Relaxed point defects in Zn2HfO4 (C2/m)

Each is one defect in a periodic cell, named by the atoms that it adds and removes. Nearby atoms may have rearranged, and its site needn't be the most stable one. Unless it was free, the lattice is the bulk crystal's, which may come from another functional.

One interstitial Cu atom (CuHf9O36Zn18, charge +1), loosely relaxed in r2SCAN:
64
Lattice="0 9.7439 0 7.0493 4.8719 -5.0093 -9.5037 0 -4.9152" pbc="T T T"
O -1.455 4.879 -8.079
O -1.418 8.109 -8.121
O -1.444 11.354 -8.107
Zn 0.588 11.35 -7.954
Zn -4.887 6.526 -7.873
Zn 0.623 8.1 -7.934
Zn -4.9 9.789 -7.875
Zn -4.901 3.24 -7.837
Zn 0.666 4.861 -7.729
Zn -1.546 6.506 -6.958
Zn -1.551 9.722 -6.979
Zn -1.565 12.981 -7.003
O 0.493 9.743 -6.795
O -4.853 11.376 -6.757
O 0.48 12.94 -6.76
O -4.985 4.895 -6.738
O 0.484 6.524 -6.735
O -4.999 8.15 -6.736
O 2.644 4.898 -5.661
O -8.315 1.608 -5.605
O -8.366 4.873 -5.57
O -2.844 6.536 -5.58
O -8.382 8.127 -5.563
O 2.672 8.112 -5.639
O 2.666 11.385 -5.642
O -2.768 3.311 -5.545
O -2.793 9.745 -5.54
Cu -6.678 0.907 -5.044
Hf -3.865 1.697 -4.975
Hf 1.556 3.284 -5
Hf 6.975 4.827 -4.957
Hf 7.015 8.151 -4.991
Hf 1.559 9.722 -5.036
Hf -3.981 4.903 -4.914
Hf 1.523 6.513 -4.918
Hf -3.954 8.126 -4.938
O 5.906 9.733 -4.354
O -5.087 3.258 -4.266
O 0.4 4.87 -4.305
O -5.116 6.521 -4.266
O 5.913 6.504 -4.349
O 0.401 8.148 -4.304
O -5.178 9.809 -4.285
O 5.886 12.977 -4.34
O 0.515 11.371 -4.147
O 2.602 3.319 -3.188
O 2.603 9.711 -3.208
O -2.951 1.633 -3.105
O -2.95 4.896 -3.105
O 2.572 6.516 -3.134
O -2.977 8.16 -3.107
Zn -0.962 1.625 -2.957
Zn -0.914 4.879 -2.943
Zn -0.916 8.144 -2.945
Zn 2.01 11.389 -2.458
Zn -3.063 3.269 -1.989
Zn 2.481 4.899 -1.985
Zn -3.063 6.524 -1.988
Zn 2.462 8.144 -1.992
Zn -3.049 9.767 -1.96
O -1.007 3.245 -1.81
O -1.025 6.514 -1.818
O -1.02 9.756 -1.791
Hf -0.001 6.489 -0.012

One interstitial Cu atom (CuHf9O36Zn18, charge +3), loosely relaxed in r2SCAN:
64
Lattice="0 9.7439 0 7.0493 4.8719 -5.0093 -9.5037 0 -4.9152" pbc="T T T"
O -3.204 6.495 -8.959
O -1.434 4.718 -8.221
O -1.433 8.274 -8.222
O -1.48 11.369 -8.149
Zn -4.908 3.244 -7.988
Zn -4.906 9.745 -7.99
Zn 0.559 11.367 -8.017
Zn 0.639 4.783 -7.932
Cu -1.592 6.496 -7.924
Zn 0.638 8.206 -7.937
Zn -4.695 6.495 -7.74
O 0.077 6.494 -7.022
Zn -1.589 9.789 -6.958
Zn -1.59 12.946 -6.958
O -5.039 11.365 -6.859
O -4.962 4.827 -6.791
O -4.962 8.162 -6.792
O 0.438 9.774 -6.809
O 0.438 12.957 -6.807
O 2.577 4.878 -5.75
O -8.362 1.624 -5.672
O -8.369 4.913 -5.673
O -8.369 8.082 -5.676
O 2.575 8.108 -5.75
O 2.596 11.367 -5.663
O -2.865 3.241 -5.591
O -2.814 6.499 -5.617
O -2.866 9.753 -5.593
Zn -0.975 6.501 -5.294
Hf 1.471 9.77 -5.029
Hf -4.045 11.367 -5.02
Hf 6.994 11.368 -5.024
Hf 1.469 12.96 -5.026
Hf -4.007 4.855 -4.94
Hf 1.802 6.492 -4.853
Hf -4.009 8.137 -4.939
O 5.887 9.708 -4.466
O 5.887 13.025 -4.462
O 0.264 5.049 -4.445
O -5.165 6.494 -4.357
O 0.262 7.936 -4.443
O -5.152 3.254 -4.308
O -5.151 9.737 -4.302
O 0.351 11.362 -4.346
O -3.036 1.624 -3.18
O 2.514 3.307 -3.239
O -2.965 4.898 -3.151
O 2.727 6.493 -3.159
O -2.964 8.092 -3.151
O 2.515 9.681 -3.24
Zn -1.043 1.624 -3.09
Zn -0.919 4.86 -2.91
Zn -0.921 8.131 -2.908
Zn 2.432 11.364 -2.156
Zn -3.147 3.257 -2.106
Zn -3.147 9.733 -2.108
Zn 2.556 4.85 -1.987
Zn -3.097 6.495 -1.985
Zn 2.556 8.136 -1.988
O -1.088 3.202 -1.87
O -1.087 9.79 -1.869
O -1.058 6.495 -1.839
Hf 0.043 3.323 -0.194
Hf 0.042 9.667 -0.192

One interstitial Cu atom (CuHf9O36Zn18, charge -1), loosely relaxed in r2SCAN:
64
Lattice="0 9.7439 0 7.0493 4.8719 -5.0093 -9.5037 0 -4.9152" pbc="T T T"
O -1.559 4.834 -8.098
O -1.551 8.154 -8.106
O -1.387 11.367 -8.128
Zn 0.581 4.952 -7.929
Zn 0.579 8.032 -7.931
Zn 0.665 11.364 -7.932
Zn -4.834 3.26 -7.841
Zn -4.9 6.498 -7.831
Zn -4.833 9.74 -7.834
Zn -1.559 6.494 -7.034
Zn -1.559 9.774 -6.946
Zn -1.563 12.956 -6.947
O 0.471 9.718 -6.793
O -4.988 11.374 -6.775
O 0.469 13.01 -6.792
O -5.012 4.867 -6.715
O -5.016 8.128 -6.711
O 0.396 6.495 -6.595
O 2.686 4.882 -5.681
O 2.684 8.113 -5.681
O 2.673 11.368 -5.699
O -2.911 3.198 -5.629
O -8.38 4.84 -5.58
O -2.771 6.501 -5.596
O -8.38 8.158 -5.582
O -2.919 9.795 -5.64
Hf 1.584 6.495 -4.955
Hf 6.941 8.151 -5.02
Hf 1.551 9.732 -5.021
Hf 1.552 13.005 -5.024
Hf 6.939 14.587 -5.021
Hf -3.882 4.888 -4.938
Hf -9.465 6.498 -4.912
Hf -3.885 8.107 -4.933
Hf -4.207 1.625 -4.832
Cu -6.99 1.606 -4.723
O 5.871 9.785 -4.385
O 5.869 12.951 -4.391
O 0.483 4.844 -4.257
O -5.07 6.495 -4.279
O 5.871 6.496 -4.327
O 0.487 8.145 -4.251
O 0.458 11.367 -4.269
O -4.885 3.436 -3.984
O -4.85 9.553 -3.94
O -2.917 1.63 -3.178
O 2.632 3.281 -3.228
O -2.821 4.946 -3.155
O -2.808 8.039 -3.156
O 2.634 9.716 -3.228
O 2.575 6.497 -3.11
Zn -0.914 1.626 -2.934
Zn -0.844 4.87 -2.931
Zn -0.839 8.12 -2.922
Zn -3.156 9.708 -2.152
Zn 2.407 11.371 -2.237
Zn -3.145 3.283 -2.136
Zn 2.455 4.841 -2.015
Zn -2.979 6.494 -1.963
Zn 2.454 8.152 -2.016
O -1.096 3.266 -1.811
O -0.936 6.49 -1.803
O -1.096 9.729 -1.811
O 0.91 1.631 -0.925

One interstitial Cu atom (CuHf9O36Zn18, charge +2, atomic moments summing to 0.9 μB), loosely relaxed in r2SCAN:
64
Lattice="0 9.7439 0 7.0493 4.8719 -5.0093 -9.5037 0 -4.9152" pbc="T T T"
Hf -2.503 8.163 -9.865
Hf -2.461 11.366 -9.918
O -3.598 12.974 -9.104
O -1.27 4.931 -8.213
O -1.363 8.114 -8.143
O -1.395 11.368 -8.136
Zn 0.625 11.367 -7.97
Zn 0.674 8.134 -7.921
Zn -4.963 3.184 -7.752
Zn -4.908 6.502 -7.845
Zn -4.957 9.78 -7.844
Zn 0.802 4.875 -7.67
Zn -1.519 13.034 -7.093
Zn -1.497 6.499 -6.996
Zn -1.518 9.741 -7.016
O 0.514 9.765 -6.808
O 0.493 12.948 -6.77
O -5.034 4.871 -6.713
O 0.515 6.548 -6.744
O -5.051 8.144 -6.715
O -5.184 11.304 -6.537
O -2.805 3.29 -5.689
O 2.623 4.9 -5.687
O -2.835 6.521 -5.651
O -8.286 1.592 -5.614
O -8.41 4.875 -5.572
O -8.421 8.142 -5.57
O 2.677 8.115 -5.629
O -2.814 9.764 -5.623
O 2.666 11.387 -5.645
Cu -6.581 10.694 -5.153
Hf 1.551 3.287 -5.007
Hf -3.921 8.107 -4.983
Hf 1.557 9.723 -5.047
Hf -3.77 1.699 -4.938
Hf 6.933 4.82 -4.935
Hf -3.977 4.901 -4.932
Hf 1.515 6.518 -4.908
O -5.035 3.235 -4.252
O 0.396 4.871 -4.301
O -5.071 6.524 -4.274
O 5.933 6.501 -4.293
O 0.395 8.151 -4.307
O 5.906 9.746 -4.263
O -5.168 9.824 -4.28
O 0.484 11.375 -4.162
O 2.583 3.308 -3.193
O 2.563 9.708 -3.195
O -2.941 1.629 -3.094
O -2.927 4.878 -3.134
O 2.564 6.497 -3.132
O -2.967 8.167 -3.141
Zn -0.952 1.627 -2.922
Zn -0.898 4.885 -2.919
Zn -0.909 8.134 -2.938
Zn 1.878 11.393 -2.526
Zn -3.057 3.284 -1.969
Zn 2.441 4.884 -1.985
Zn -3.081 6.518 -2.016
Zn 2.406 8.116 -2.014
Zn -3.049 9.741 -1.953
O -1.012 3.241 -1.779
O -1.054 6.522 -1.788
O -1.032 9.751 -1.769

One interstitial Mg atom (Hf9MgO36Zn18, charge +2), loosely relaxed in r2SCAN:
64
Lattice="0 9.7439 0 7.0493 4.8719 -5.0093 -9.5037 0 -4.9152" pbc="T T T"
Hf -2.437 11.368 -9.914
O -1.483 8.109 -8.24
O -1.42 4.884 -8.127
O -1.418 11.335 -8.128
Zn 0.621 4.853 -7.95
Zn 0.621 11.36 -7.952
Zn -4.924 3.232 -7.91
Zn -4.921 6.437 -7.817
Zn -4.92 9.777 -7.806
Zn 1.302 8.112 -7.398
Zn -1.496 6.549 -7.027
Zn -1.497 9.669 -7.028
Zn -1.551 12.981 -7.005
O 0.499 6.461 -6.782
O -5.007 8.104 -6.761
O 0.495 9.757 -6.777
O 0.488 12.978 -6.821
O -5.114 4.816 -6.716
O -5.123 11.398 -6.709
O 2.612 8.111 -5.778
O 2.675 4.878 -5.654
O -2.853 6.483 -5.679
O -2.855 9.736 -5.681
O 2.677 11.338 -5.654
O -2.88 3.235 -5.636
O -8.366 8.108 -5.569
O -8.308 1.761 -5.5
O -8.306 4.716 -5.504
Hf 1.556 12.977 -5.059
Hf -3.943 4.899 -5.001
Hf 6.697 8.111 -4.974
Hf -3.944 11.316 -4.997
Hf 1.504 6.449 -4.938
Hf -3.978 8.109 -4.929
Hf -9.485 9.718 -4.906
Hf 1.505 9.768 -4.934
Mg -7.143 3.236 -4.691
O 5.802 6.418 -4.373
O 5.801 9.798 -4.364
O -5.246 3.236 -4.262
O 0.41 4.841 -4.32
O -5.1 6.481 -4.291
O 0.401 8.105 -4.332
O -5.101 9.731 -4.289
O 0.407 11.373 -4.315
O 5.944 12.978 -4.326
O -2.97 1.612 -3.157
O 2.544 3.236 -3.212
O -2.969 4.859 -3.162
O 2.546 6.517 -3.166
O 2.543 9.697 -3.162
O -2.915 8.107 -3.139
Zn -0.94 1.593 -3.004
Zn -0.94 4.876 -3.012
Zn -0.882 8.101 -2.933
Zn 2.31 4.876 -2.165
Zn 2.308 11.34 -2.162
Zn -3.019 3.237 -2.039
Zn -3.048 6.481 -2
Zn 2.473 8.104 -1.983
Zn -3.047 9.729 -1.997
O -1.032 3.238 -1.865
O -0.98 6.452 -1.819
O -0.981 9.754 -1.82

One interstitial Mg atom (Hf9MgO36Zn18), loosely relaxed in r2SCAN:
64
Lattice="0 9.7439 0 7.0493 4.8719 -5.0093 -9.5037 0 -4.9152" pbc="T T T"
O -3.367 6.497 -9.086
O -1.36 4.793 -8.26
O -1.362 8.207 -8.261
O -1.433 11.373 -8.135
Zn -4.836 9.745 -7.952
Zn -4.829 3.243 -7.944
Zn 0.625 4.898 -7.887
Zn -4.903 6.497 -7.944
Zn 0.623 8.097 -7.892
Zn 0.595 11.373 -7.914
Mg -1.82 6.501 -7.474
Zn -1.558 9.734 -7.026
Zn -1.566 13.01 -7.024
O -5.089 4.858 -6.827
O 0.274 6.499 -6.775
O -5.077 8.137 -6.824
O 0.475 9.745 -6.803
O -4.958 11.36 -6.816
O 0.463 12.996 -6.791
O -3.027 6.502 -5.895
O 2.555 4.929 -5.812
O 2.567 8.06 -5.797
O -2.91 3.292 -5.687
O -2.897 9.708 -5.685
O 2.702 11.366 -5.727
Hf -4.158 4.832 -5.016
Hf 1.397 6.498 -4.984
Hf -4.139 8.165 -5.012
Hf 1.593 9.758 -5.042
Hf -3.97 11.365 -5.019
Hf 1.597 12.97 -5.041
Zn -1.435 6.457 -4.776
O 5.979 9.719 -4.383
O 0.441 11.365 -4.35
O 5.984 13.016 -4.377
O -5.181 3.2 -4.327
O -5.193 6.501 -4.328
O -5.174 9.785 -4.315
O 0.657 4.713 -4.054
O 0.591 8.265 -4.12
O 2.706 3.174 -3.284
O 2.633 6.506 -3.315
O 2.685 9.795 -3.279
O -2.925 1.624 -3.238
O -3.037 4.866 -3.24
O -3.015 8.117 -3.244
Zn -0.896 1.625 -3.016
Zn -0.891 4.897 -2.913
Zn -0.897 8.089 -2.913
Zn 2.36 4.841 -2.282
Zn 2.389 8.142 -2.243
Zn -3.128 3.237 -2.104
Zn -3.097 6.488 -2.115
Zn -3.125 9.752 -2.103
Zn 2.51 11.362 -2.102
O -1.102 3.232 -1.84
O -1.101 9.757 -1.842
O -1.139 6.495 -1.709
O 1.134 1.627 -0.805
O 1.132 4.897 -0.822
O 1.13 8.098 -0.82
Hf 0.052 3.286 -0.12
Hf 0.049 9.709 -0.118
Hf 0.031 6.495 -0.032

One interstitial Mg atom (Hf9MgO36Zn18, charge +1, atomic moments summing to 0.7 μB), relaxed in r2SCAN:
64
Lattice="0 9.7439 0 7.0493 4.8719 -5.0093 -9.5037 0 -4.9152" pbc="T T T"
O -3.396 6.495 -9.083
O -1.374 4.792 -8.255
O -1.374 8.199 -8.254
O -1.43 11.367 -8.144
Zn -4.908 3.247 -7.953
Zn -4.907 9.743 -7.953
Zn 0.606 11.364 -7.962
Zn 0.595 4.907 -7.907
Zn -4.892 6.497 -7.909
Zn 0.596 8.082 -7.907
Mg -1.906 6.495 -7.529
Zn -1.557 9.739 -7.026
Zn -1.556 12.994 -7.026
O -5.053 4.861 -6.805
O -5.054 8.13 -6.805
O 0.484 9.74 -6.823
O -5.038 11.366 -6.823
O 0.484 12.991 -6.824
O 0.28 6.493 -6.689
O 2.678 4.857 -5.757
O -2.872 6.5 -5.815
O 2.679 8.135 -5.751
O -8.394 1.625 -5.682
O -2.896 3.264 -5.685
O -2.898 9.73 -5.686
O 2.646 11.366 -5.7
Hf 1.723 6.492 -5.054
Hf -4.072 4.84 -4.984
Zn -1.067 6.498 -4.975
Hf -4.073 8.151 -4.982
Hf 1.521 9.761 -5.036
Hf -4 11.369 -5.029
Hf 7.021 11.367 -5.01
Hf 1.52 12.971 -5.037
O -5.156 6.493 -4.352
O 5.92 9.713 -4.381
O 0.392 11.365 -4.363
O 5.92 13.019 -4.38
O -5.153 3.227 -4.294
O 0.444 4.903 -4.334
O 0.434 8.079 -4.343
O -5.15 9.764 -4.29
O -2.959 1.624 -3.225
O 2.562 3.252 -3.24
O -2.985 4.894 -3.226
O 2.618 6.496 -3.245
O -2.982 8.097 -3.228
O 2.561 9.739 -3.24
Zn -0.935 1.623 -3.024
Zn -0.89 4.904 -2.91
Zn -0.888 8.082 -2.906
Zn -3.091 3.268 -2.141
Zn 2.433 4.866 -2.109
Zn -3.11 6.495 -2.069
Zn 2.432 8.124 -2.108
Zn -3.089 9.723 -2.143
Zn 2.435 11.367 -2.112
O -1.066 3.234 -1.871
O -1.064 9.753 -1.872
O -1.125 6.493 -1.742
O 1.099 4.911 -0.783
O 1.098 8.083 -0.784
Hf 0.029 3.291 -0.116
Hf 0.027 9.7 -0.115

One interstitial Ag atom (AgHf9O36Zn18, charge +1), loosely relaxed in r2SCAN:
64
Lattice="0 9.7439 0 7.0493 4.8719 -5.0093 -9.5037 0 -4.9152" pbc="T T T"
O -1.417 4.907 -8.122
O -1.404 8.109 -8.148
O -1.44 11.381 -8.103
Zn 0.59 11.372 -7.96
Zn 0.642 8.111 -7.915
Zn -4.955 3.216 -7.813
Zn 0.68 4.874 -7.769
Zn -4.946 6.527 -7.8
Zn -4.957 9.803 -7.84
Zn -1.543 6.515 -6.966
Zn -1.546 9.73 -7.017
Zn -1.556 13.022 -7.015
O 0.502 9.757 -6.806
O 0.486 12.961 -6.769
O -5.043 4.871 -6.704
O 0.485 6.525 -6.731
O -5.052 8.175 -6.685
O -4.785 11.373 -6.711
O 2.627 4.906 -5.625
O -2.851 6.513 -5.602
O 2.646 8.121 -5.607
O 2.639 11.384 -5.609
O -2.728 3.327 -5.528
O -8.422 4.881 -5.543
O -8.433 8.165 -5.542
O -2.73 9.711 -5.535
Ag -6.611 1.251 -5.093
Hf 1.53 3.295 -5.004
Hf 6.921 8.18 -4.965
Hf 1.521 9.722 -5.027
Hf 7.014 11.389 -5
Hf -3.988 4.895 -4.914
Hf 6.909 4.864 -4.946
Hf 1.499 6.521 -4.897
Hf -3.946 8.12 -4.917
Hf -3.745 11.404 -4.948
O -5.053 3.215 -4.25
O 0.372 4.873 -4.3
O -5.115 6.517 -4.27
O 5.851 6.523 -4.272
O 0.367 8.154 -4.296
O 5.852 9.782 -4.312
O 5.848 12.995 -4.301
O -5.016 9.788 -4.162
O 0.447 11.38 -4.157
O 2.558 3.306 -3.171
O 2.553 9.728 -3.178
O -2.946 1.644 -3.057
O -2.992 4.905 -3.093
O 2.519 6.517 -3.092
O -2.98 8.122 -3.085
Zn -0.954 4.895 -2.951
Zn -0.974 1.646 -2.88
Zn -0.939 8.138 -2.928
Zn 1.831 11.394 -2.521
Zn -3.113 3.288 -1.972
Zn 2.422 4.88 -1.96
Zn 2.413 8.154 -1.961
Zn -3.106 9.745 -1.968
Zn -3.083 6.51 -1.949
O -1.085 3.296 -1.786
O -1.044 6.51 -1.799
O -1.082 9.741 -1.776
O 0.916 1.663 -0.809

One interstitial Ag atom (AgHf9O36Zn18, charge +3), loosely relaxed in r2SCAN:
64
Lattice="0 9.7439 0 7.0493 4.8719 -5.0093 -9.5037 0 -4.9152" pbc="T T T"
Hf -2.566 4.797 -9.832
O -3.592 9.749 -9.023
O -1.117 7.975 -8.426
O -1.333 4.873 -8.183
O -1.343 11.343 -8.183
Zn 0.667 11.351 -7.982
Zn 0.712 4.844 -7.919
Zn -4.993 3.216 -7.808
Zn -4.939 6.487 -7.791
Zn -4.968 9.806 -7.681
Zn 1.151 8.112 -7.427
Zn -1.468 9.665 -7.165
Zn -1.445 6.497 -7.056
Zn -1.491 12.97 -7.059
O 0.47 9.778 -6.753
O 0.525 12.959 -6.822
O -5.098 4.837 -6.673
O 0.519 6.429 -6.736
O -5.09 8.118 -6.674
O -5.3 11.482 -6.435
O 2.581 8.098 -5.774
O -2.835 9.71 -5.822
O -2.825 3.226 -5.696
O -2.808 6.508 -5.737
O 2.658 11.345 -5.66
O -8.499 4.829 -5.611
O 2.679 4.888 -5.632
O -8.468 8.12 -5.583
Hf 1.568 13.015 -5.064
Hf -3.866 4.917 -5.024
Hf 6.825 8.173 -4.974
Hf 1.536 9.732 -4.972
Hf -3.747 11.289 -4.963
Hf 7.033 11.363 -5.002
Ag -6.738 2.422 -4.929
Hf 1.502 6.446 -4.877
Hf -3.961 8.098 -4.94
O 0.391 4.828 -4.306
O -5.014 6.469 -4.269
O 0.415 8.118 -4.278
O -5.046 3.218 -4.165
O 5.904 6.492 -4.236
O -4.982 9.762 -4.236
O 0.485 11.364 -4.168
O 5.876 12.952 -4.208
O 2.548 3.289 -3.201
O -2.944 4.84 -3.172
O -2.899 8.125 -3.155
O 2.6 9.69 -3.191
O -2.915 1.609 -3.133
O 2.548 6.503 -3.121
Zn -0.94 1.603 -2.923
Zn -0.905 4.882 -2.939
Zn -0.883 8.112 -2.893
Zn 1.895 11.351 -2.523
Zn -3.042 3.25 -2.007
Zn 2.364 4.878 -2.019
Zn -3.096 6.486 -2.037
Zn 2.403 8.116 -1.969
Zn -3.076 9.709 -1.992
O -1.066 3.239 -1.791
O -1.079 6.468 -1.776
O -1.034 9.755 -1.757
O 1.068 1.624 -0.768

One interstitial Ag atom (AgHf9O36Zn18, charge -1), loosely relaxed in r2SCAN:
64
Lattice="0 9.7439 0 7.0493 4.8719 -5.0093 -9.5037 0 -4.9152" pbc="T T T"
O -1.459 4.884 -8.15
O -1.456 11.347 -8.158
O -1.606 8.106 -8.087
Zn 0.573 4.893 -7.939
Zn -4.876 6.532 -7.903
Zn -4.882 9.716 -7.899
Zn 0.573 11.336 -7.939
Zn -4.874 3.251 -7.815
Zn 0.832 8.113 -7.534
Zn -1.618 6.498 -7.017
Zn -1.618 9.725 -7.03
Zn -1.575 12.987 -7.042
O -4.903 4.923 -6.778
O -4.929 11.326 -6.761
O 0.458 12.987 -6.822
O 0.394 6.436 -6.695
O -5.056 8.122 -6.736
O 0.391 9.791 -6.694
O 2.562 8.119 -5.751
O -2.87 3.246 -5.657
O 2.592 4.895 -5.684
O 2.589 11.346 -5.695
O -2.837 6.528 -5.56
O -8.406 8.123 -5.563
O -2.839 9.71 -5.573
Hf 1.488 3.247 -4.996
Ag -6.682 3.287 -4.991
Hf 6.949 4.852 -5.025
Hf 6.948 11.393 -5.033
Hf -3.915 4.9 -4.915
Hf 1.508 6.474 -4.919
Hf -4.023 8.118 -4.936
Hf 1.513 9.764 -4.923
Hf -3.908 11.335 -4.914
O 5.882 6.515 -4.39
O 5.899 9.724 -4.367
O 5.829 12.99 -4.356
O 0.398 4.855 -4.255
O -5.129 6.471 -4.259
O 0.392 8.118 -4.273
O -5.134 9.767 -4.266
O 0.403 11.38 -4.255
O -4.707 3.234 -3.798
O 2.647 3.252 -3.31
O -2.836 1.53 -3.168
O -2.838 4.953 -3.169
O 2.587 6.509 -3.168
O 2.583 9.743 -3.164
O -3.049 8.131 -3.137
Zn -1.012 8.122 -3.016
Zn -0.839 1.583 -2.816
Zn -0.828 4.914 -2.791
Zn -3.13 3.243 -2.137
Zn 2.464 4.842 -2.059
Zn 2.467 11.416 -2.055
Zn -3.129 6.504 -2.012
Zn 2.409 8.123 -2
Zn -3.117 9.737 -1.989
O -1.136 3.238 -1.793
O -1.154 6.602 -1.797
O -1.13 9.65 -1.798
O 0.836 5.027 -1.012
O 0.895 1.481 -0.944
Hf 0.033 3.245 -0.079

One interstitial Ag atom (AgHf9O36Zn18, atomic moments summing to 0.7 μB), relaxed in r2SCAN:
64
Lattice="0 9.7439 0 7.0493 4.8719 -5.0093 -9.5037 0 -4.9152" pbc="T T T"
O -1.459 4.876 -8.122
O -1.45 8.109 -8.128
O -1.427 11.362 -8.109
Zn 0.609 11.362 -7.963
Zn 0.629 4.887 -7.882
Zn 0.621 8.086 -7.912
Zn -4.937 3.212 -7.83
Zn -4.941 6.502 -7.799
Zn -4.937 9.788 -7.832
Zn -1.544 6.492 -6.983
Zn -1.547 9.728 -7.005
Zn -1.555 12.998 -7.011
O 0.501 9.744 -6.803
O 0.493 12.972 -6.796
O -5.024 4.848 -6.697
O 0.47 6.494 -6.709
O -5.028 8.153 -6.692
O -4.722 11.371 -6.74
O 2.643 4.891 -5.625
O -2.809 6.497 -5.581
O 2.649 8.104 -5.62
O 2.637 11.37 -5.622
O -2.709 3.296 -5.51
O -8.418 4.853 -5.548
O -8.423 8.143 -5.55
O -2.715 9.698 -5.518
Ag -6.564 1.562 -5.069
Hf 1.524 3.283 -5.024
Hf 6.916 4.846 -4.972
Hf 6.922 8.149 -4.975
Hf 1.524 9.707 -5.027
Hf 7.023 11.368 -5.001
Hf -3.94 4.885 -4.912
Hf 1.515 6.5 -4.91
Hf -3.938 8.102 -4.912
Hf -3.769 11.371 -4.924
O 0.387 4.854 -4.296
O -5.102 6.493 -4.279
O 5.84 6.497 -4.279
O 0.387 8.139 -4.292
O 5.841 9.766 -4.34
O 5.84 12.965 -4.341
O -4.969 3.264 -4.156
O 0.458 11.365 -4.159
O -4.95 9.719 -4.126
O 2.577 3.295 -3.198
O 2.579 9.708 -3.201
O -2.918 1.627 -3.056
O -2.957 4.917 -3.087
O 2.524 6.502 -3.087
O -2.951 8.073 -3.088
Zn -0.932 4.878 -2.946
Zn -0.928 8.113 -2.939
Zn -0.943 1.624 -2.842
Zn 1.885 11.374 -2.505
Zn -3.124 3.279 -2.003
Zn 2.44 4.853 -1.956
Zn 2.437 8.153 -1.955
Zn -3.131 9.713 -2.012
Zn -3.052 6.496 -1.923
O -1.103 3.297 -1.786
O -1.011 6.492 -1.803
O -1.108 9.695 -1.783
O 0.825 1.626 -0.88

One interstitial Ag atom (AgHf9O36Zn18, charge +2, atomic moments summing to 0.9 μB), loosely relaxed in r2SCAN:
64
Lattice="0 9.7439 0 7.0493 4.8719 -5.0093 -9.5037 0 -4.9152" pbc="T T T"
O -1.281 8.03 -8.293
O -1.356 4.887 -8.179
O -1.368 11.35 -8.162
Zn 0.649 11.361 -7.973
Zn 0.68 4.86 -7.941
Zn -4.96 3.212 -7.826
Zn -4.934 6.47 -7.796
Zn -4.945 9.804 -7.722
Zn 1.106 8.118 -7.466
Zn -1.484 9.659 -7.14
Zn -1.502 12.989 -7.056
Zn -1.475 6.506 -7.027
O 0.484 9.792 -6.752
O 0.525 12.975 -6.82
O -5.078 4.829 -6.672
O 0.51 6.434 -6.739
O -5.064 8.114 -6.696
O -5.144 11.431 -6.563
O 2.579 8.096 -5.772
O -2.79 3.244 -5.659
O -2.814 6.502 -5.689
O -2.8 9.698 -5.746
O -8.478 4.822 -5.6
O 2.68 4.885 -5.63
O -8.441 8.122 -5.579
O 2.662 11.349 -5.648
Hf 1.561 13.013 -5.054
Hf 6.947 4.815 -4.953
Hf -3.876 4.902 -4.985
Hf 6.835 8.154 -4.963
Hf 1.536 9.73 -4.972
Hf -3.759 11.304 -4.977
Hf 7.037 11.365 -5.004
Ag -6.738 2.42 -4.928
Hf 1.508 6.449 -4.886
Hf -3.965 8.098 -4.938
O 0.391 4.832 -4.309
O -5.041 6.47 -4.268
O 5.862 6.473 -4.275
O 0.408 8.114 -4.292
O 5.884 12.959 -4.251
O -5.003 9.767 -4.248
O 5.878 9.762 -4.195
O 0.491 11.365 -4.167
O -4.989 3.227 -4.146
O 2.56 3.286 -3.201
O 2.59 9.678 -3.192
O -2.91 1.602 -3.13
O -2.932 4.859 -3.15
O 2.544 6.494 -3.119
O -2.922 8.111 -3.145
Zn -0.929 1.603 -2.911
Zn -0.897 4.874 -2.929
Zn -0.896 8.105 -2.915
Zn 1.953 11.347 -2.483
Zn -3.052 3.245 -2.019
Zn 2.39 4.862 -2.002
Zn -3.084 6.484 -2.016
Zn 2.423 8.113 -1.969
Zn -3.083 9.712 -2.001
O -1.07 3.243 -1.797
O -1.057 6.477 -1.787
O -1.048 9.73 -1.78
O 1.012 1.615 -0.786

One interstitial Al atom (AlHf9O36Zn18, charge +3), loosely relaxed in r2SCAN:
64
Lattice="0 9.7439 0 7.0493 4.8719 -5.0093 -9.5037 0 -4.9152" pbc="T T T"
Hf -2.506 11.368 -9.879
O -3.438 6.496 -8.957
O -1.471 4.966 -8.107
O -1.472 8.028 -8.108
O -1.43 11.367 -8.121
Zn -4.968 3.242 -7.957
Zn -4.97 9.745 -7.959
Zn 0.613 11.367 -7.979
Zn 0.572 4.929 -7.917
Zn -5.031 6.494 -7.886
Zn 0.571 8.061 -7.916
Al -2.197 6.497 -7.614
Zn -1.553 9.741 -6.997
Zn -1.553 12.993 -6.997
O -5.045 4.86 -6.788
O -5.043 8.127 -6.788
O 0.47 9.718 -6.848
O -5.095 11.365 -6.814
O 0.47 13.015 -6.848
O 0.527 6.494 -6.726
O -2.701 6.496 -5.893
O -2.9 3.25 -5.669
O 2.736 4.812 -5.671
O 2.736 8.178 -5.669
O -2.9 9.742 -5.668
O 2.598 11.368 -5.716
O -8.425 1.625 -5.61
O -8.379 4.88 -5.574
O -8.377 8.114 -5.573
Zn -0.882 6.492 -5.241
Hf 1.836 6.494 -5.051
Hf -4.08 4.801 -4.96
Hf -4.08 8.189 -4.959
Hf 1.479 9.761 -5.039
Hf -4.009 11.369 -5.042
Hf 1.479 12.971 -5.039
O 0.293 5.01 -4.435
O 0.292 7.977 -4.436
O 5.901 9.715 -4.359
O 0.346 11.364 -4.384
O 5.902 13.018 -4.357
O -5.158 3.245 -4.284
O -5.088 6.493 -4.336
O -5.156 9.744 -4.284
O -3.006 1.624 -3.195
O 2.468 3.27 -3.211
O -2.899 4.92 -3.249
O -2.899 8.072 -3.249
O 2.468 9.718 -3.212
Zn -0.99 1.624 -3.052
O 2.51 6.495 -3.149
Zn -0.857 4.867 -2.886
Zn -0.858 8.123 -2.888
Zn -3.111 3.292 -2.145
Zn -3.111 9.7 -2.145
Zn 2.379 11.366 -2.089
Zn 2.428 4.84 -2.022
Zn -3.088 6.495 -2.042
Zn 2.428 8.149 -2.021
O -1.066 3.213 -1.845
O -1.04 6.495 -1.796
O -1.064 9.777 -1.845
Hf 0.002 3.309 -0.126
Hf 0.003 9.681 -0.125
